Relaxed crystal structures

SnSiO3 (P2/c), relaxed in r2SCAN0:
{"group": "P2/c", "cell": {"a": 11.485, "b": 6.93, "c": 13.007, "beta": 121.53}, "sites": [["Sn", "4g", 0.1329, 0.4567, 0.1747], ["Sn", "4g", 0.2193, 0.178, 0.889], ["Sn", "4g", 0.4251, 0.1272, 0.3299], ["Si", "4g", 0.1448, 0.0941, 0.5977], ["Si", "4g", 0.255, 0.3196, 0.4511], ["Si", "4g", 0.4603, 0.3708, 0.8425], ["O", "2a", 0, 0, 0], ["O", "2f", 0.5, 0.7221, 0.25], ["O", "4g", 0.1286, 0.2299, 0.6929], ["O", "4g", 0.1552, 0.4673, 0.3459], ["O", "4g", 0.1881, 0.2437, 0.5265], ["O", "4g", 0.254, 0.0711, 0.1669], ["O", "4g", 0.2875, 0.136, 0.3932], ["O", "4g", 0.3561, 0.4504, 0.2816], ["O", "4g", 0.3949, 0.4382, 0.5407], ["O", "4g", 0.3956, 0.2, 0.8808]]}

BaHfSi3O9 (P-6c2), relaxed in r2SCAN0:
{"group": "P-6c2", "cell": {"a": 6.744, "c": 9.985}, "sites": [["Ba", "2a", 0, 0, 0], ["Hf", "2c", "1/3", "2/3", 0], ["Si", "6k", 0.4444, 0.0531, 0.25], ["O", "6k", 0.4213, 0.2829, 0.25], ["O", "12l", 0.0866, 0.4084, 0.1168]]}
